Relaxed point defects in SrBi2O4 (C2/m)

Each is one defect in a periodic cell, named by the atoms that it adds and removes. Nearby atoms may have rearranged, and its site needn't be the most stable one. Unless it was free, the lattice is the bulk crystal's, which may come from another functional.

One interstitial S atom (Bi16O32SSr8), loosely relaxed in r2SCAN+rVV10:
57
Lattice="0.4813 -8.6559 -5.9718 -0.4813 -8.6559 5.9718 -9.1273 -2.164 -6.1495" pbc="T T T"
O -5.564 -9.443 -8.88
Bi -7.155 -15.016 -7.422
Sr -3.763 -8.645 -7.434
Bi -6.972 -10.729 -7.247
Bi -7.135 -6.482 -7.193
O -5.13 -6.558 -6.828
O -5.008 -10.829 -6.746
O -7.149 -12.955 -6.572
O -7.388 -8.616 -6.526
O -7.08 -4.27 -6.519
O -1.122 -10.741 -5.532
O -8.077 -15.125 -5.441
O -3.377 -12.768 -5.149
Bi -8.355 -17.319 -4.993
O -7.447 -10.798 -5.039
O -3.509 -8.668 -4.999
O -7.546 -6.424 -4.988
Bi -1.501 -8.628 -4.827
Sr -4.362 -14.937 -4.712
Bi -7.8 -12.976 -4.55
Bi -7.776 -4.222 -4.498
Sr -4.766 -10.813 -4.366
Bi -7.844 -8.646 -4.43
Sr -4.782 -6.448 -4.426
S -6.458 -16.663 -3.558
O -5.953 -13.161 -3.64
O -5.997 -8.607 -3.55
O -5.986 -4.222 -3.49
O -3.217 -15.153 -2.575
O -3.063 -10.755 -2.57
O -3.04 -2.144 -2.589
O -3.108 -6.395 -2.549
Bi -1.364 -15.079 -1.711
Sr -4.351 -8.61 -1.661
Bi -1.193 -2.1 -1.686
Sr -4.462 -13.066 -1.589
Bi -1.27 -10.804 -1.61
Bi -1.292 -6.458 -1.602
Sr -4.342 -4.202 -1.622
Bi -7.549 -10.854 -1.408
O -1.756 -12.94 -1.061
O -5.542 -10.761 -1.133
O -1.6 -17.269 -1.029
O -8.078 -8.631 -1.007
O -1.648 -8.624 -1.006
O -5.648 -6.497 -1.033
O -1.495 -4.259 -1.029
O -1.958 -15.114 0.363
O -1.997 -6.426 0.441
O -1.827 -10.79 0.473
O -7.885 -10.686 0.732
O -4.072 -12.949 0.845
O -4.05 -8.654 0.838
Bi -2.06 -12.948 1.107
Bi -2.034 -8.639 1.124
Bi -1.859 -4.214 1.101
Sr -5.204 -10.824 1.386

One interstitial S atom (Bi16O32SSr8, charge +2), loosely relaxed in r2SCAN+rVV10:
57
Lattice="0.4813 -8.6559 -5.9718 -0.4813 -8.6559 5.9718 -9.1273 -2.164 -6.1495" pbc="T T T"
O -5.886 -8.638 -9.084
Sr -3.642 -8.775 -7.699
Bi -7.05 -15.098 -7.38
Bi -7.127 -10.756 -7.223
O -5.472 -6.851 -7.207
O -5.1 -10.71 -7.053
Bi -7.789 -6.522 -6.964
O -7.197 -12.974 -6.621
O -7.739 -8.68 -6.423
O -7.337 -4.344 -6.416
O -1.189 -10.759 -5.571
O -3.368 -12.733 -5.336
O -3.477 -8.542 -5.255
O -7.353 -15.228 -5.241
O -7.38 -10.859 -5.053
O -7.41 -2.055 -5.074
Bi -1.488 -8.63 -4.878
Sr -4.295 -14.918 -4.802
O -7.737 -6.496 -4.8
Bi -8.123 -17.268 -4.748
Sr -4.689 -10.743 -4.598
Bi -7.658 -13.055 -4.518
Sr -4.834 -6.52 -4.527
Bi -7.884 -8.798 -4.288
Bi -7.86 -4.224 -4.347
O -5.778 -12.987 -3.714
O -5.954 -8.658 -3.615
O -5.979 -4.316 -3.579
S -6.227 -15.691 -2.823
O -3.075 -10.836 -2.656
O -3.083 -6.324 -2.724
O -2.998 -2.268 -2.624
O -3.139 -15.102 -2.51
Bi -1.236 -15.071 -1.708
Sr -4.306 -12.917 -1.733
Sr -4.394 -4.257 -1.723
Bi -1.168 -2.084 -1.69
Bi -1.313 -10.81 -1.595
Sr -4.418 -8.711 -1.635
Bi -1.367 -6.558 -1.625
Bi -7.603 -10.896 -1.27
O -5.516 -6.502 -1.176
O -1.575 -17.265 -1.078
O -1.653 -12.968 -1.013
O -5.589 -10.838 -1.029
O -1.825 -8.664 -1.022
O -1.13 -4.312 -0.917
O -7.973 -8.69 -0.808
O -2.162 -6.441 0.395
O -1.392 -15.129 0.476
O -2.009 -10.817 0.451
O -4.066 -13.107 0.718
O -4.162 -8.698 0.964
Bi -2.081 -12.974 1.14
Bi -2.127 -8.665 1.123
Bi -1.901 -4.225 1.129
Sr -5.202 -10.942 1.391

One interstitial S atom (Bi16O32SSr8, charge +4), loosely relaxed in r2SCAN+rVV10:
57
Lattice="0.4813 -8.6559 -5.9718 -0.4813 -8.6559 5.9718 -9.1273 -2.164 -6.1495" pbc="T T T"
Sr -3.658 -8.685 -7.786
Bi -7.125 -15.166 -7.414
O -5.466 -6.529 -7.349
Bi -7.158 -10.724 -7.202
O -5.133 -10.608 -7.165
Bi -8.061 -6.54 -6.811
O -7.267 -12.976 -6.686
O -7.606 -8.672 -6.364
O -7.591 -4.378 -6.375
O -1.52 -10.757 -5.607
O -8.012 -15.159 -5.411
O -3.441 -8.392 -5.351
O -3.585 -12.815 -5.158
O -7.254 -10.929 -5.025
O -7.345 -2.095 -5.022
Bi -1.478 -8.63 -4.913
Sr -4.133 -15.179 -4.828
Bi -8.083 -17.263 -4.732
Bi -8.049 -13.049 -4.734
Sr -4.563 -10.545 -4.703
O -7.927 -6.522 -4.699
Sr -4.794 -6.46 -4.551
Bi -7.89 -4.195 -4.267
Bi -7.817 -8.85 -4.242
O -5.887 -8.612 -3.636
O -5.975 -4.401 -3.606
O -5.914 -16.414 -3.494
O -5.899 -13.929 -3.477
S -6.508 -15.169 -2.804
O -3.025 -10.791 -2.647
O -3.233 -6.406 -2.577
O -3.091 -2.28 -2.622
O -3.039 -15.126 -2.527
Sr -4.163 -12.922 -1.781
Bi -1.14 -15.079 -1.721
Bi -1.174 -10.798 -1.699
Bi -1.282 -2.116 -1.68
Sr -4.456 -8.766 -1.619
Bi -1.443 -6.569 -1.615
Sr -4.517 -4.279 -1.635
Bi -7.644 -10.947 -1.222
O -1.529 -17.246 -1.08
O -5.616 -11.002 -1.107
O -1.628 -12.935 -1.049
O -1.75 -8.723 -1.004
O -5.638 -6.538 -1.008
O -1.312 -4.318 -0.841
O -7.78 -8.703 -0.706
O -1.138 -15.12 0.517
O -2.104 -6.485 0.452
O -1.133 -10.806 0.567
O -3.916 -13.086 0.656
O -3.971 -8.931 0.917
Bi -1.919 -13.004 1.105
Bi -1.956 -8.676 1.141
Bi -2.062 -4.184 1.214
Sr -5.17 -11.074 1.37

One interstitial S atom (Bi16O32SSr8, charge +1, atomic moments summing to 0.8 μB), loosely relaxed in r2SCAN+rVV10:
57
Lattice="0.4813 -8.6559 -5.9718 -0.4813 -8.6559 5.9718 -9.1273 -2.164 -6.1495" pbc="T T T"
O -5.569 -9.341 -9.021
Sr -3.703 -8.672 -7.485
Bi -7.164 -15.036 -7.382
Bi -7.047 -10.751 -7.234
Bi -7.245 -6.47 -7.146
O -5.204 -6.608 -6.912
O -5.057 -10.76 -6.833
O -7.197 -12.956 -6.583
O -7.481 -8.623 -6.534
O -7.145 -4.28 -6.496
O -1.102 -10.744 -5.549
O -8.065 -15.129 -5.402
O -3.35 -12.711 -5.208
O -7.488 -2.041 -5.203
O -7.448 -10.809 -5.051
O -3.468 -8.609 -5.062
O -7.554 -6.436 -4.972
Bi -8.392 -17.293 -4.894
Bi -1.462 -8.671 -4.826
Sr -4.248 -14.903 -4.728
Bi -7.792 -12.989 -4.536
Bi -7.811 -4.216 -4.459
Sr -4.755 -10.781 -4.426
Bi -7.864 -8.669 -4.422
Sr -4.81 -6.481 -4.449
O -5.921 -13.172 -3.691
O -6.004 -8.625 -3.56
O -5.987 -4.222 -3.517
S -6.317 -16.487 -3.445
O -3.095 -10.76 -2.594
O -3.034 -2.186 -2.6
O -3.176 -15.138 -2.514
O -3.152 -6.384 -2.547
Bi -1.277 -15.069 -1.741
Bi -1.183 -2.104 -1.701
Sr -4.47 -13.067 -1.635
Bi -1.309 -10.813 -1.619
Sr -4.391 -8.624 -1.643
Bi -1.324 -6.474 -1.617
Sr -4.382 -4.209 -1.645
Bi -7.588 -10.848 -1.358
O -5.579 -10.779 -1.09
O -1.596 -17.255 -1.036
O -1.745 -12.964 -1.047
O -1.683 -8.635 -1.004
O -5.662 -6.496 -0.989
O -1.405 -4.268 -1.016
O -8.077 -8.63 -0.875
O -1.521 -15.112 0.442
O -2.035 -6.424 0.433
O -1.915 -10.795 0.455
O -4.052 -13.051 0.794
O -4.076 -8.663 0.873
Bi -2.05 -12.92 1.122
Bi -2.052 -8.646 1.124
Bi -1.84 -4.206 1.095
Sr -5.161 -10.892 1.372

One interstitial S atom (Bi16O32SSr8, charge +3, atomic moments summing to 0.7 μB), loosely relaxed in r2SCAN+rVV10:
57
Lattice="0.4813 -8.6559 -5.9718 -0.4813 -8.6559 5.9718 -9.1273 -2.164 -6.1495" pbc="T T T"
Sr -3.575 -8.846 -7.649
Bi -7.055 -15.084 -7.387
Bi -7.132 -10.768 -7.219
O -5.309 -6.777 -7.21
O -5.105 -10.71 -7.07
Bi -7.908 -6.516 -6.945
O -7.173 -12.968 -6.615
O -7.668 -8.657 -6.428
O -7.432 -4.353 -6.443
O -1.23 -10.767 -5.581
O -3.377 -12.744 -5.364
O -7.363 -15.235 -5.233
O -3.463 -8.537 -5.225
O -7.387 -10.858 -5.058
O -7.395 -2.049 -5.105
Bi -1.476 -8.654 -4.851
Bi -8.18 -17.271 -4.829
Sr -4.303 -14.923 -4.836
O -7.814 -6.481 -4.832
Sr -4.689 -10.75 -4.6
Bi -7.656 -13.044 -4.523
Sr -4.831 -6.524 -4.499
Bi -7.889 -4.19 -4.356
Bi -7.899 -8.805 -4.298
O -5.777 -12.994 -3.71
O -5.978 -8.653 -3.615
O -6.006 -4.329 -3.605
O -6.247 -17.142 -3.038
S -6.177 -15.632 -2.713
O -3.055 -10.842 -2.677
O -3.075 -6.296 -2.715
O -2.976 -2.294 -2.631
O -3.165 -15.143 -2.531
Bi -1.248 -15.075 -1.729
Sr -4.277 -12.905 -1.734
Sr -4.417 -4.258 -1.742
Bi -1.154 -2.066 -1.688
Bi -1.315 -10.82 -1.581
Sr -4.434 -8.731 -1.643
Bi -1.381 -6.591 -1.61
Bi -7.603 -10.905 -1.304
O -5.525 -6.512 -1.19
O -1.556 -17.263 -1.058
O -1.67 -12.988 -1.007
O -5.591 -10.859 -1.044
O -1.852 -8.676 -1.015
O -8.013 -8.688 -0.863
O -1.05 -4.314 -0.867
O -2.172 -6.435 0.403
O -1.299 -15.139 0.49
O -2.038 -10.827 0.456
O -4.064 -13.126 0.722
O -4.19 -8.706 0.958
Bi -2.155 -8.673 1.134
Bi -2.085 -12.967 1.155
Bi -1.928 -4.221 1.162
Sr -5.185 -10.972 1.37

One interstitial S atom (Bi16O32SSr8, charge +5, atomic moments summing to 0.9 μB), loosely relaxed in r2SCAN+rVV10:
57
Lattice="0.4813 -8.6559 -5.9718 -0.4813 -8.6559 5.9718 -9.1273 -2.164 -6.1495" pbc="T T T"
Sr -3.619 -8.709 -7.781
Bi -7.13 -15.164 -7.417
Bi -7.15 -10.739 -7.247
O -5.134 -10.614 -7.191
O -5.303 -6.502 -7.218
Bi -8.057 -6.544 -6.789
O -7.286 -12.967 -6.709
O -7.648 -8.64 -6.411
O -7.639 -4.424 -6.428
O -1.494 -10.791 -5.648
O -7.957 -15.158 -5.381
O -3.428 -8.42 -5.342
O -3.577 -12.823 -5.195
O -7.304 -10.895 -5.082
O -7.393 -2.131 -5.069
Bi -1.466 -8.669 -4.919
Bi -8.121 -17.275 -4.761
Sr -4.197 -15.165 -4.816
Bi -8.087 -13.029 -4.762
Sr -4.572 -10.556 -4.718
O -7.958 -6.531 -4.703
Sr -4.768 -6.466 -4.546
Bi -7.832 -8.853 -4.253
Bi -7.91 -4.203 -4.285
O -5.907 -8.624 -3.654
O -6.001 -4.407 -3.629
O -5.968 -16.387 -3.355
O -5.943 -13.913 -3.349
O -3.005 -10.808 -2.684
S -6.428 -15.145 -2.611
O -3.034 -15.111 -2.55
O -3.222 -6.387 -2.589
O -3.067 -2.308 -2.633
Bi -1.138 -15.068 -1.726
Sr -4.127 -12.894 -1.748
Bi -1.179 -10.795 -1.694
Sr -4.527 -4.291 -1.661
Bi -1.253 -2.091 -1.713
Sr -4.465 -8.759 -1.627
Bi -1.438 -6.615 -1.639
Bi -7.633 -10.933 -1.256
O -1.523 -17.244 -1.091
O -5.614 -10.989 -1.103
O -1.612 -12.929 -1.026
O -1.802 -8.735 -1.002
O -5.644 -6.543 -1.024
O -1.135 -4.334 -0.851
O -7.813 -8.715 -0.733
O -2.135 -6.46 0.411
O -1.124 -15.127 0.526
O -1.119 -10.791 0.585
O -3.91 -13.069 0.678
O -4.011 -8.905 0.94
Bi -1.922 -12.995 1.13
Bi -1.993 -8.646 1.143
Bi -2.062 -4.201 1.213
Sr -5.183 -11.07 1.376

One interstitial P atom (Bi16O32PSr8, charge -3), relaxed in r2SCAN+rVV10:
57
Lattice="0.4813 -8.6559 -5.9718 -0.4813 -8.6559 5.9718 -9.1273 -2.164 -6.1495" pbc="T T T"
O -6.483 -10.862 -9.876
Bi -6.94 -10.8 -7.388
Sr -4.071 -8.356 -7.373
O -4.896 -10.789 -7.2
Bi -7.281 -6.32 -7.194
O -7.003 -12.939 -6.652
O -5.305 -6.383 -6.713
O -7.167 -8.539 -6.633
O -7.029 -4.143 -6.429
O -2.318 -6.983 -5.877
O -1.902 -10.61 -5.796
O -3.404 -13.109 -5.454
O -7.354 -15.097 -5.199
O -8.074 -6.449 -5.224
O -7.124 -10.747 -5.092
O -3.818 -4.277 -4.868
Sr -4.684 -15.122 -4.65
Sr -4.582 -11.127 -4.685
O -3.986 -8.797 -4.725
Bi -7.679 -13.006 -4.624
Bi -7.929 -8.69 -4.614
Bi -7.619 -17.264 -4.46
Bi -1.9 -8.652 -4.537
Bi -7.932 -4.057 -4.463
Sr -4.832 -6.499 -4.389
O -5.903 -13.023 -3.571
O -5.771 -17.057 -3.49
O -6.428 -8.192 -3.24
O -6.434 -4.954 -3.237
O -2.686 -2.741 -2.967
O -2.87 -6.468 -2.716
O -3.423 -14.893 -2.63
O -3.046 -10.928 -2.642
Sr -4.327 -4.342 -1.853
Bi -1.597 -15.224 -1.68
Sr -4.335 -8.717 -1.733
Bi -1.237 -1.823 -1.663
Bi -7.328 -6.5 -1.583
Bi -1.096 -6.532 -1.637
Bi -1.322 -11.059 -1.524
Bi -7.419 -10.668 -1.488
Sr -4.523 -13.028 -1.428
O -5.346 -6.496 -1.164
O -1.499 -8.734 -1.101
O -1.286 -4.306 -1.084
O -5.435 -10.794 -0.894
O -1.912 -13.081 -0.797
O -7.15 -8.718 -0.429
P -0.055 -16.953 0.046
O -1.647 -6.446 0.443
O -1.971 -10.852 0.525
O -3.851 -8.526 0.665
Bi -1.896 -4.244 0.943
Bi -1.889 -8.639 1.124
Bi -2.29 -12.84 1.453
Sr -5.059 -10.481 1.536
O -2.7 -8.715 3.578

One interstitial P atom (Bi16O32PSr8, charge -1), relaxed in r2SCAN+rVV10:
57
Lattice="0.4813 -8.6559 -5.9718 -0.4813 -8.6559 5.9718 -9.1273 -2.164 -6.1495" pbc="T T T"
P -6.626 -8.636 -8.992
Bi -6.879 -15.037 -7.491
Sr -3.806 -8.637 -7.415
Bi -7.209 -10.774 -7.142
Bi -7.257 -6.594 -7.09
O -5.185 -10.626 -6.832
O -5.229 -6.693 -6.782
O -6.914 -4.327 -6.459
O -6.749 -13.028 -6.443
O -7.676 -8.693 -6.322
O -1.292 -10.819 -5.506
O -7.323 -15.298 -5.382
Bi -8.339 -17.286 -5.251
O -3.597 -12.925 -5.143
O -7.566 -10.913 -4.854
O -3.619 -8.817 -4.946
O -7.562 -6.469 -4.789
Sr -4.661 -15.186 -4.718
Bi -1.635 -8.58 -4.749
Bi -7.743 -13.16 -4.562
Bi -7.833 -4.218 -4.546
Sr -4.852 -10.905 -4.381
Sr -4.807 -6.542 -4.378
Bi -7.931 -8.705 -4.223
O -5.597 -17.268 -3.55
O -5.999 -8.707 -3.565
O -6.023 -13.186 -3.449
O -6.125 -4.132 -3.417
O -2.768 -6.767 -2.885
O -3.218 -15.204 -2.715
O -2.897 -10.789 -2.677
O -3.148 -2.101 -2.562
Sr -4.231 -8.733 -1.784
Bi -1.454 -15.181 -1.662
Bi -1.187 -6.499 -1.578
Sr -4.512 -4.072 -1.584
Bi -1.312 -2.154 -1.626
Sr -4.537 -13.242 -1.516
Bi -7.444 -10.943 -1.472
Bi -1.212 -10.928 -1.537
O -5.331 -6.491 -1.327
O -5.43 -10.878 -1.192
O -7.605 -8.667 -1.074
O -1.785 -4.339 -1.076
O -1.665 -17.328 -0.992
O -1.831 -13.035 -1.016
O -1.462 -8.714 -0.98
O -2.519 -15.208 0.233
O -1.993 -6.515 0.408
O -1.842 -10.905 0.529
O -7.929 -10.694 0.619
O -3.989 -8.725 0.642
O -4.191 -12.956 0.968
Bi -2.188 -13.135 1.139
Bi -2.021 -8.7 1.111
Bi -2.073 -4.301 1.104
Sr -5.25 -10.761 1.36

One interstitial P atom (Bi16O32PSr8, charge +1), loosely relaxed in r2SCAN+rVV10:
57
Lattice="0.4813 -8.6559 -5.9718 -0.4813 -8.6559 5.9718 -9.1273 -2.164 -6.1495" pbc="T T T"
P -6.607 -9.75 -9.694
Sr -3.955 -8.707 -7.445
Bi -7.265 -6.548 -7.168
Bi -7.239 -10.869 -7.03
O -5.194 -10.817 -6.894
O -5.283 -6.609 -6.79
O -7.048 -13.073 -6.517
O -7.137 -4.311 -6.489
O -7.318 -8.649 -6.39
O -1.105 -10.786 -5.511
O -1.732 -6.524 -5.548
O -3.479 -12.911 -5.237
O -8.114 -6.435 -5.158
Bi -8.529 -16.687 -5.079
O -6.999 -15.272 -5.103
O -3.648 -8.787 -4.957
O -3.865 -4.347 -4.993
O -6.911 -2.174 -4.927
Bi -1.63 -8.68 -4.75
Sr -4.575 -15.098 -4.652
O -7.46 -10.881 -4.732
Bi -7.705 -13.193 -4.496
Bi -7.943 -4.34 -4.518
Sr -4.765 -10.969 -4.419
Bi -7.987 -8.702 -4.354
Sr -4.739 -6.581 -4.427
O -5.772 -17.602 -3.587
O -5.941 -13.086 -3.491
O -6.251 -8.287 -3.308
O -6.376 -4.937 -3.253
O -2.845 -10.668 -2.797
O -2.849 -6.503 -2.761
O -3.11 -2.126 -2.569
O -3.39 -15.22 -2.523
Sr -4.127 -8.606 -1.812
Bi -7.23 -6.357 -1.668
Sr -4.356 -4.189 -1.691
Bi -1.259 -2.071 -1.67
Bi -1.542 -15.165 -1.641
Bi -1.124 -6.425 -1.649
Sr -4.574 -13.19 -1.509
Bi -1.278 -10.958 -1.528
Bi -7.45 -10.848 -1.387
O -5.419 -10.707 -1.228
O -5.284 -6.485 -1.154
O -1.392 -8.666 -1.055
O -1.606 -4.268 -1.085
O -1.802 -17.316 -0.98
O -1.995 -13.011 -0.979
O -8.351 -8.871 -0.893
O -2.158 -10.811 0.448
O -1.682 -6.443 0.421
O -3.841 -8.464 0.643
Bi -1.862 -8.605 1.042
Bi -1.946 -4.259 1.088
Bi -2.316 -13.044 1.2
Sr -4.741 -10.615 1.191

One interstitial P atom (Bi16O32PSr8, charge +3), loosely relaxed in r2SCAN+rVV10:
57
Lattice="0.4813 -8.6559 -5.9718 -0.4813 -8.6559 5.9718 -9.1273 -2.164 -6.1495" pbc="T T T"
Sr -3.661 -8.685 -7.742
Bi -7.151 -15.16 -7.352
Bi -7.145 -10.733 -7.186
O -5.129 -10.617 -7.062
Bi -8.102 -6.505 -6.947
O -7.169 -12.995 -6.573
O -7.518 -8.62 -6.484
O -7.458 -4.382 -6.498
O -1.513 -10.805 -5.609
O -8.072 -15.16 -5.354
O -3.402 -8.463 -5.313
O -7.323 -2.12 -5.062
O -7.346 -10.871 -5.02
O -3.722 -12.85 -4.93
Bi -1.432 -8.685 -4.917
O -7.497 -6.493 -4.878
Bi -8.041 -17.283 -4.667
Sr -4.336 -15.216 -4.72
Bi -8.034 -13.035 -4.656
Sr -4.592 -10.534 -4.621
Sr -4.767 -6.449 -4.632
Bi -7.808 -4.261 -4.375
Bi -7.794 -8.718 -4.347
O -5.899 -8.627 -3.622
O -5.921 -4.342 -3.613
O -6.135 -16.434 -3.269
O -6.148 -13.89 -3.287
O -2.903 -15.17 -2.656
O -3.185 -2.162 -2.688
O -2.977 -10.748 -2.626
O -3.322 -6.572 -2.641
P -6.395 -15.152 -2.392
Sr -4.088 -12.928 -1.852
Bi -1.069 -15.153 -1.723
Bi -1.138 -10.754 -1.691
Bi -1.551 -6.481 -1.668
Bi -1.4 -2.236 -1.713
Sr -4.44 -8.705 -1.635
Sr -4.585 -4.279 -1.569
Bi -7.606 -10.916 -1.265
O -5.415 -15.138 -1.219
O -5.58 -10.997 -1.197
O -1.509 -17.308 -1.092
O -1.531 -12.966 -1.104
O -2.058 -4.33 -1.068
O -1.681 -8.68 -1.006
O -5.659 -6.517 -0.965
O -7.667 -8.663 -0.615
O -2.251 -6.503 0.391
O -1.131 -15.16 0.502
O -1.176 -10.807 0.546
O -3.847 -13.056 0.597
O -4.019 -8.891 0.867
Bi -1.849 -13.007 1.041
Bi -2.005 -8.631 1.124
Bi -2.159 -4.28 1.104
Sr -5.128 -11.084 1.298

One interstitial P atom (Bi16O32PSr8, charge +5), loosely relaxed in r2SCAN+rVV10:
57
Lattice="0.4813 -8.6559 -5.9718 -0.4813 -8.6559 5.9718 -9.1273 -2.164 -6.1495" pbc="T T T"
Bi -7.145 -15.09 -7.331
Bi -7.086 -10.913 -7.294
Bi -7.159 -6.499 -7.255
Sr -4.253 -8.61 -7.083
O -5.145 -6.276 -6.959
O -5.07 -10.922 -6.911
O -8.075 -4.344 -6.798
O -1.306 -8.549 -6.704
O -7.066 -13.025 -6.465
O -6.927 -8.69 -6.514
O -1.447 -10.79 -5.434
O -8.01 -10.856 -5.298
O -7.571 -15.253 -5.17
O -7.479 -2.202 -5.249
O -7.469 -6.426 -5.129
O -3.536 -13.077 -5.036
O -3.618 -8.567 -4.773
Bi -8.055 -17.397 -4.709
Bi -1.604 -8.732 -4.56
Bi -7.847 -8.645 -4.551
Sr -5.066 -14.845 -4.516
Bi -7.951 -13.026 -4.502
Bi -8.043 -4.319 -4.546
Sr -4.727 -10.898 -4.426
Sr -4.847 -6.383 -4.393
O -5.212 -17.322 -3.753
O -6.174 -12.823 -3.455
O -6.233 -4.387 -3.482
O -6.213 -9.007 -3.36
O -3.188 -16.012 -3.046
O -3.074 -10.838 -2.563
O -3.156 -6.479 -2.527
Bi -1.267 -6.356 -1.796
Bi -1.224 -10.95 -1.724
Sr -4.321 -8.694 -1.695
Sr -4.362 -12.877 -1.568
Bi -7.537 -10.834 -1.497
Sr -4.49 -4.488 -1.507
Bi -1.02 -15.267 -1.408
Bi -1.197 -2.011 -1.443
O -1.341 -8.695 -1.239
O -1.768 -4.183 -1.106
O -1.802 -13.227 -0.991
O -5.65 -6.654 -0.989
O -5.597 -10.85 -0.922
O -8.368 -8.719 -0.876
O -1.575 -6.477 0.302
O -1.58 -10.865 0.37
O -3.677 -8.674 0.748
O -1.06 -15.153 0.801
O -4 -13.021 0.929
Bi -1.409 -8.625 0.875
Bi -1.993 -4.378 1.075
Bi -1.976 -12.916 1.167
Sr -5.489 -11.16 1.477
P -4.128 -8.651 2.229
O -3.66 -9.932 2.957

One interstitial P atom (Bi16O32PSr8, atomic moments summing to 0.6 μB), loosely relaxed in r2SCAN+rVV10:
57
Lattice="0.4813 -8.6559 -5.9718 -0.4813 -8.6559 5.9718 -9.1273 -2.164 -6.1495" pbc="T T T"
Sr -4.06 -8.715 -7.655
Bi -7.02 -6.52 -7.262
Bi -7.32 -15.076 -7.214
Bi -7.077 -10.703 -7.183
O -5.07 -10.903 -7.109
O -7.911 -17.307 -6.711
O -7.3 -4.336 -6.567
O -7.266 -12.934 -6.528
O -6.707 -8.609 -6.417
O -1.464 -10.97 -5.476
O -3.436 -8.629 -5.325
O -7.814 -15.123 -5.093
O -7.292 -6.448 -5.097
O -7.517 -2.149 -5.093
O -7.17 -10.774 -5.011
O -3.799 -13.006 -4.938
Bi -1.467 -8.759 -4.871
Sr -4.644 -10.681 -4.591
Sr -4.629 -6.495 -4.614
Bi -8.107 -17.379 -4.506
Bi -7.981 -12.829 -4.48
Bi -7.824 -4.36 -4.484
Bi -7.606 -8.572 -4.421
Sr -5.359 -14.97 -4.322
O -5.996 -4.328 -3.56
O -6.314 -17.235 -3.482
O -5.778 -8.577 -3.469
O -6.311 -12.946 -3.282
O -3.003 -15.679 -2.876
O -3.231 -10.733 -2.602
O -3.339 -6.488 -2.517
O -3.138 -2.062 -2.546
Bi -1.347 -6.431 -1.939
Bi -1.371 -10.775 -1.771
Bi -1.014 -15.289 -1.565
Sr -4.438 -12.761 -1.642
Bi -1.365 -2.334 -1.586
Sr -4.388 -8.593 -1.485
Sr -4.593 -4.489 -1.508
Bi -7.607 -10.894 -1.283
O -1.738 -8.528 -1.316
O -5.46 -15.027 -1.231
O -1.702 -13.02 -1.194
O -2.041 -4.478 -1.048
O -1.218 -17.426 -0.942
O -5.618 -10.712 -0.841
O -5.837 -6.6 -0.788
O -0.674 -6.467 0.166
O -1.963 -10.753 0.283
O -1.78 -15.189 0.436
O -4.034 -12.941 0.775
Bi -1.034 -8.569 0.86
Bi -2.01 -12.891 0.96
O -4.318 -8.39 1.136
Bi -2.217 -4.614 1.098
Sr -5.261 -10.869 1.585
P -3.2 -7.391 1.56

One interstitial P atom (Bi16O32PSr8, charge +2, atomic moments summing to 0.7 μB), loosely relaxed in r2SCAN+rVV10:
57
Lattice="0.4813 -8.6559 -5.9718 -0.4813 -8.6559 5.9718 -9.1273 -2.164 -6.1495" pbc="T T T"
Sr -4.255 -8.464 -7.404
Bi -6.94 -10.855 -7.254
Bi -7.121 -15.192 -7.242
O -4.893 -10.898 -7.181
Bi -7.289 -6.539 -7.223
O -5.33 -6.255 -6.837
O -7.128 -13.002 -6.563
O -7.98 -4.342 -6.646
O -6.95 -8.651 -6.503
O -1.339 -10.879 -5.415
O -3.537 -13.132 -5.155
O -7.544 -15.148 -5.082
O -7.076 -10.836 -5.072
O -3.589 -8.645 -5.084
O -7.789 -6.521 -5.121
O -7.631 -2.209 -5.061
Bi -1.586 -8.588 -4.78
Sr -4.583 -10.922 -4.582
Bi -7.963 -17.294 -4.456
Bi -7.717 -12.975 -4.485
Bi -7.709 -8.714 -4.467
Sr -4.796 -6.447 -4.452
Sr -4.871 -15.14 -4.418
Bi -8.073 -4.368 -4.426
O -6.184 -4.442 -3.562
O -6.142 -17.324 -3.491
O -5.934 -13.044 -3.513
O -6.005 -8.483 -3.393
O -3.211 -6.516 -2.595
O -3.26 -10.869 -2.544
O -3.379 -15.177 -2.4
Bi -1.339 -10.975 -1.887
Bi -1.334 -6.433 -1.848
Bi -1.456 -15.183 -1.661
Sr -4.371 -8.738 -1.563
Sr -4.499 -4.555 -1.589
Sr -4.467 -12.925 -1.53
O -1.603 -8.693 -1.435
Bi -1.077 -2.138 -1.419
Bi -7.724 -10.765 -1.237
O -1.803 -13.024 -1.096
O -1.783 -4.295 -1.121
O -1.588 -17.35 -0.916
O -5.615 -6.631 -0.892
O -5.737 -10.845 -0.848
O -7.976 -8.669 -0.579
O -1.602 -10.798 0.239
O -1.754 -6.612 0.26
O -1.906 -15.117 0.458
Bi -0.991 -8.698 0.623
O -4.044 -12.868 0.978
O -4.117 -8.757 1.009
Bi -2.008 -4.483 1.045
Bi -2.014 -12.914 1.068
Sr -5.557 -10.953 1.598
P -3.142 -8.932 2.188
O -3.413 -10.292 2.908
